Relaxed structures: Fm-3m Au(110) on I-43d Sc4C3(110)

6 cells of Au(110) on 2 of Sc4C3(110), with [1-1-1] along [001]; the film is strained by +1.0% and +1.0% in the plane and −1.3% along its normal. The learned potential PET-MAD placed the film on the substrate, for up to three pairs of terminations. DFT then relaxed up to 6 Å on each side of the interface, with the rest of the substrate held and the rest of the film rigid, and the same atoms of each slab alone.

The interface (Au48C54Sc72), relaxed in r2SCAN+rVV10:
174
Lattice="4.1534 5.8738 0 -8.3068 5.8738 0 0 0 48" pbc="T T F"
Sc -2.844 3.033 7.088
Sc -4.921 8.907 7.088
Sc -5.584 5.035 7.449
Sc 0.646 5.035 7.449
C -0.816 3.442 7.57
C -2.892 9.315 7.57
C -5.887 7.149 8.228
C 0.343 7.149 8.228
C -3.681 4.554 8.623
C 2.549 4.554 8.623
Sc -8.104 6.019 8.866
Sc -1.874 6.019 8.866
Sc 1.414 2.843 9.455
Sc -0.663 8.717 9.455
Sc -1.598 3.063 9.556
Sc -3.675 8.937 9.556
Sc -4.972 6.176 10.008
Sc 1.259 6.176 10.008
C -6.831 4.885 10.336
C -0.601 4.885 10.336
C -0.565 1.365 10.652
C -2.642 7.239 10.652
C -5.715 8.434 11.393
C 0.515 8.434 11.393
Sc -2.888 4.703 11.56
Sc -4.965 10.576 11.56
Sc -7.077 6.736 12.001
Sc -0.847 6.736 12.001
Sc 0.237 3.838 12.071
Sc -1.839 9.712 12.071
Sc -1.868 1.763 12.543
Sc -3.945 7.637 12.543
C -4.673 5.507 12.668
C 1.558 5.507 12.668
C -1.557 4.405 13.304
C -3.634 10.279 13.304
C 0.519 1.836 13.94
C -1.557 7.709 13.94
Sc -3.945 3.232 14.065
Sc 2.285 3.232 14.065
Sc -5.817 5.874 14.576
Sc -2.702 5.874 14.576
Sc 0.413 5.874 14.576
Sc 3.528 5.874 14.576
Sc -0.83 3.232 15.086
Sc -2.906 9.106 15.086
C -2.596 1.836 15.212
C -4.673 7.709 15.212
C -4.673 4.405 15.848
C 1.558 4.405 15.848
C -7.788 5.507 16.483
C -1.558 5.507 16.483
Sc 1.247 1.763 16.608
Sc -0.83 7.637 16.608
Sc -2.906 3.816 17.119
Sc -3.945 6.753 17.119
Sc 2.285 6.753 17.119
Sc -4.983 9.689 17.119
Sc -6.022 4.7 17.63
Sc 0.208 4.7 17.63
C -0.519 2.57 17.755
C -2.596 8.444 17.755
C -5.711 7.342 18.391
C 0.519 7.342 18.391
C -3.634 4.772 19.027
C 2.596 4.772 19.027
Sc 0.209 0.295 19.152
Sc -1.868 6.169 19.152
Sc -1.664 2.937 19.663
Sc 1.451 2.937 19.663
Sc -3.741 8.811 19.663
Sc -0.625 8.811 19.663
Sc -4.983 6.169 20.173
Sc 1.247 6.169 20.173
C -6.749 4.772 20.299
C -0.519 4.772 20.299
C -0.519 1.468 20.934
C -2.596 7.342 20.934
C -3.634 2.57 21.57
C -5.711 8.444 21.57
Sc -2.906 4.7 21.695
Sc 3.324 4.7 21.695
Sc 0.208 3.816 22.206
Sc -7.06 6.753 22.206
Sc -0.83 6.753 22.206
Sc -1.868 9.689 22.206
Sc -1.868 1.763 22.717
Sc -3.945 7.637 22.717
C -4.673 5.507 22.842
C 1.558 5.507 22.842
C -1.557 4.405 23.478
C -3.634 10.279 23.478
C 0.519 1.836 24.114
C -1.557 7.709 24.114
Sc 2.286 3.243 24.241
Sc -3.958 3.237 24.272
Sc -2.703 5.875 24.74
Sc 3.527 5.879 24.725
Sc -5.824 5.818 24.777
Sc 0.426 5.889 24.767
Sc -0.853 3.223 25.243
Sc -2.924 9.127 25.259
C -4.713 7.712 25.413
C 1.537 7.722 25.43
C -4.715 4.341 26.117
C 1.612 4.461 26.085
C -7.633 5.398 26.371
C -1.609 5.48 26.637
Sc -7.008 7.623 26.665
Sc -0.865 7.677 26.736
Sc -2.861 3.786 27.297
Sc -4.005 6.739 27.303
Sc -4.899 9.727 27.276
Sc 2.309 6.685 27.375
C -0.531 2.596 27.648
Sc 0.174 4.717 27.809
C -2.704 8.398 27.938
Sc -6.233 4.726 27.963
C 0.374 6.998 28.409
C -5.78 7.537 28.516
C -1.327 2.771 28.779
C -4.337 11.066 29.156
Sc -1.604 6.557 29.31
Sc 0.449 1.574 29.526
Au -3.839 4.806 29.725
Sc -3.938 8.862 29.74
Au 2.006 5.033 30.007
Sc -2.979 2.205 30.115
Au -5.396 6.801 30.58
Au -0.556 4.044 30.656
Au -3.549 11.216 31.25
Au -1.65 8.213 31.324
Au 0.308 6.249 32.147
Au -2.47 5.501 32.193
Au -1.226 1.444 32.275
Au 1.366 2.467 32.295
Au -5.131 4.691 32.349
Au -4.168 8.927 32.527
Au -3.305 2.869 33.587
Au 2.226 4.835 33.717
Au -0.584 3.886 33.754
Au -7.472 5.783 33.906
Au -4.726 6.77 33.964
Au -1.902 7.71 33.978
Au -1.277 1.397 35.223
Au 1.482 2.432 35.229
Au -5.343 4.285 35.223
Au -2.599 5.224 35.207
Au 0.199 6.288 35.194
Au -4.032 9.242 35.301
Au -3.311 2.859 36.706
Au -0.542 3.837 36.706
Au 2.227 4.816 36.706
Au -7.465 5.795 36.706
Au -4.696 6.774 36.706
Au -1.927 7.753 36.706
Au -1.235 1.389 38.09
Au 1.534 2.368 38.09
Au -5.389 4.326 38.09
Au -2.62 5.305 38.09
Au 0.149 6.284 38.09
Au -4.004 9.221 38.09
Au -3.316 2.858 39.678
Au -0.547 3.837 39.678
Au 2.221 4.816 39.678
Au -7.47 5.795 39.678
Au -4.701 6.774 39.678
Au -1.932 7.753 39.678
Au -1.241 1.391 40.89
Au 1.528 2.37 40.89
Au -5.394 4.327 40.89
Au -2.625 5.306 40.89
Au 0.144 6.285 40.89
Au -4.01 9.222 40.89

The strained slab of Fm-3m Au(110) alone (Au48), relaxed in r2SCAN+rVV10:
48
Lattice="4.1534 5.8738 0 -8.3068 5.8738 0 0 0 23.04" pbc="T T F"
Au -3.343 2.9 6.594
Au -0.57 3.876 6.595
Au 2.198 4.852 6.595
Au -7.495 5.829 6.594
Au -4.724 6.81 6.592
Au -1.956 7.794 6.592
Au -1.264 1.428 7.818
Au 1.504 2.402 7.819
Au -5.418 4.366 7.824
Au -2.646 5.345 7.821
Au 0.122 6.324 7.819
Au -4.034 9.256 7.824
Au -3.337 2.895 9.405
Au -0.569 3.874 9.406
Au 2.199 4.852 9.406
Au -7.492 5.832 9.405
Au -4.723 6.811 9.404
Au -1.953 7.79 9.405
Au -1.262 1.426 10.766
Au 1.507 2.405 10.767
Au -5.415 4.363 10.768
Au -2.646 5.342 10.767
Au 0.124 6.321 10.767
Au -4.031 9.257 10.768
Au -3.339 2.893 12.259
Au -0.57 3.872 12.259
Au 2.199 4.851 12.259
Au -7.492 5.83 12.259
Au -4.724 6.809 12.259
Au -1.955 7.788 12.259
Au -1.263 1.424 13.643
Au 1.506 2.403 13.643
Au -5.416 4.361 13.643
Au -2.648 5.34 13.643
Au 0.121 6.319 13.643
Au -4.032 9.256 13.643
Au -3.344 2.893 15.231
Au -0.575 3.872 15.231
Au 2.194 4.851 15.231
Au -7.498 5.83 15.231
Au -4.729 6.809 15.231
Au -1.96 7.787 15.231
Au -1.269 1.425 16.443
Au 1.5 2.404 16.443
Au -5.422 4.362 16.443
Au -2.653 5.341 16.443
Au 0.116 6.32 16.443
Au -4.037 9.257 16.443

The interface (Au48C54Sc72), relaxed in r2SCAN+rVV10:
174
Lattice="4.1534 5.8738 0 -8.3068 5.8738 0 0 0 48" pbc="T T F"
Sc 1.478 2.599 6.918
Sc -0.599 8.473 6.918
Sc -4.032 6.428 7.213
Sc 2.198 6.428 7.213
C -0.371 1.999 7.645
C -2.448 7.873 7.645
C -5.685 7.377 8.317
C 0.545 7.377 8.317
C -3.569 4.795 8.731
C 2.661 4.795 8.731
Sc -7.935 6.173 8.972
Sc -1.705 6.173 8.972
Sc -1.645 2.975 9.21
Sc -3.722 8.849 9.21
Sc 1.463 3.024 9.618
Sc -0.614 8.898 9.618
Sc -4.977 6.101 10.016
Sc 1.253 6.101 10.016
C -0.537 4.737 10.237
C -2.614 10.611 10.237
C -0.528 1.443 10.757
C -2.604 7.316 10.757
C -3.681 2.607 11.474
Sc -2.845 4.689 11.512
C -5.758 8.481 11.474
Sc -4.922 10.563 11.512
Sc -7.071 6.737 12.031
Sc -0.841 6.737 12.031
Sc 0.209 3.796 12.073
Sc -1.867 9.669 12.073
Sc -1.868 1.763 12.535
Sc -3.945 7.637 12.535
C -4.673 5.507 12.661
C 1.558 5.507 12.661
C -1.557 4.405 13.296
C -3.634 10.279 13.296
C 0.519 1.836 13.932
C -1.557 7.709 13.932
Sc -3.945 3.232 14.057
Sc 2.285 3.232 14.057
Sc -5.817 5.874 14.568
Sc -2.702 5.874 14.568
Sc 0.413 5.874 14.568
Sc 3.528 5.874 14.568
Sc -0.83 3.232 15.079
Sc -2.906 9.106 15.079
C -2.596 1.836 15.204
C -4.673 7.709 15.204
C -4.673 4.405 15.84
C 1.558 4.405 15.84
C -7.788 5.507 16.476
C -1.558 5.507 16.476
Sc 1.247 1.763 16.601
Sc -0.83 7.637 16.601
Sc -2.906 3.816 17.112
Sc -3.945 6.753 17.112
Sc 2.285 6.753 17.112
Sc -4.983 9.689 17.112
Sc -6.022 4.7 17.622
Sc 0.208 4.7 17.622
C -0.519 2.57 17.747
C -2.596 8.444 17.747
C -5.711 7.342 18.383
C 0.519 7.342 18.383
C -3.634 4.772 19.019
C 2.596 4.772 19.019
Sc 0.209 0.295 19.144
Sc -1.868 6.169 19.144
Sc -1.664 2.937 19.655
Sc 1.451 2.937 19.655
Sc -3.741 8.811 19.655
Sc -0.625 8.811 19.655
Sc -4.983 6.169 20.166
Sc 1.247 6.169 20.166
C -6.749 4.772 20.291
C -0.519 4.772 20.291
C -0.519 1.468 20.927
C -2.596 7.342 20.927
C -3.634 2.57 21.563
C -5.711 8.444 21.563
Sc -2.906 4.7 21.688
Sc 3.324 4.7 21.688
Sc 0.208 3.816 22.198
Sc -7.06 6.753 22.198
Sc -0.83 6.753 22.198
Sc -1.868 9.689 22.198
Sc -1.868 1.763 22.709
Sc -3.945 7.637 22.709
C -4.673 5.507 22.834
C 1.558 5.507 22.834
C -1.557 4.405 23.47
C -3.634 10.279 23.47
C 0.519 1.836 24.106
C -1.557 7.709 24.106
Sc -3.938 3.227 24.245
Sc -6.016 9.083 24.28
Sc -2.734 5.879 24.723
Sc 3.511 5.883 24.717
Sc 0.439 5.835 24.767
Sc -5.824 5.892 24.758
Sc -0.838 3.253 25.249
Sc -2.921 9.115 25.275
C -4.671 7.706 25.449
C 1.547 7.708 25.476
C 1.506 4.316 26.038
C -4.627 4.45 26.008
C -1.529 5.434 26.486
C -3.65 11.378 26.518
Sc -0.786 7.571 26.674
Sc 1.198 1.776 26.824
Sc -2.897 3.816 27.253
Sc -3.805 6.809 27.413
Sc -4.911 9.642 27.372
Sc 2.443 6.676 27.457
Sc -6.09 4.834 27.715
C -2.521 8.575 27.683
Sc 0.137 4.796 27.811
C -0.598 2.689 28.125
C -5.744 7.223 28.537
C 0.545 7.303 28.511
C 2.258 4.655 29.027
C -3.991 4.431 29.307
Sc -1.253 8.402 29.48
Sc 1.306 2.732 29.742
Sc -2.147 2.709 29.769
Au -2.371 5.727 30.036
Au -4.258 10.212 30.197
Au 1.101 5.944 30.259
Sc -5.129 6.159 30.309
Au -0.207 0.948 31.281
Au -3.976 3.905 31.601
Au -3.429 7.913 31.631
Au -0.679 4.12 31.683
Au -0.874 7.04 31.862
Au -2.47 10.551 32.278
Au 2.037 4.585 32.493
Au -6.195 7.619 32.486
Au -2.361 1.797 32.668
Au -4.264 5.873 33.729
Au 3.977 5.963 34.04
Au -4.287 8.915 34.038
Au -0.11 2.931 34.068
Au -0.103 5.806 34.133
Au -0.302 8.849 34.071
Au -2.29 4.455 35.307
Au -2.31 7.306 35.288
Au 1.96 4.393 35.428
Au -6.325 7.318 35.41
Au -2.225 10.336 35.366
Au 1.921 7.407 35.474
Au -0.143 2.942 36.875
Au -4.297 5.879 36.875
Au -0.143 5.879 36.875
Au 4.01 5.879 36.875
Au -4.297 8.816 36.875
Au -0.143 8.816 36.875
Au -2.22 4.41 38.259
Au 1.933 4.41 38.259
Au -6.374 7.346 38.259
Au -2.221 7.346 38.259
Au 1.933 7.346 38.259
Au -2.221 10.283 38.259
Au -0.142 2.937 39.848
Au -4.296 5.874 39.848
Au -0.142 5.874 39.848
Au 4.011 5.874 39.848
Au -4.296 8.811 39.848
Au -0.142 8.811 39.848
Au -2.217 4.405 41.059
Au 1.936 4.405 41.059
Au -6.371 7.341 41.059
Au -2.218 7.341 41.059
Au 1.936 7.341 41.059
Au -2.217 10.278 41.059
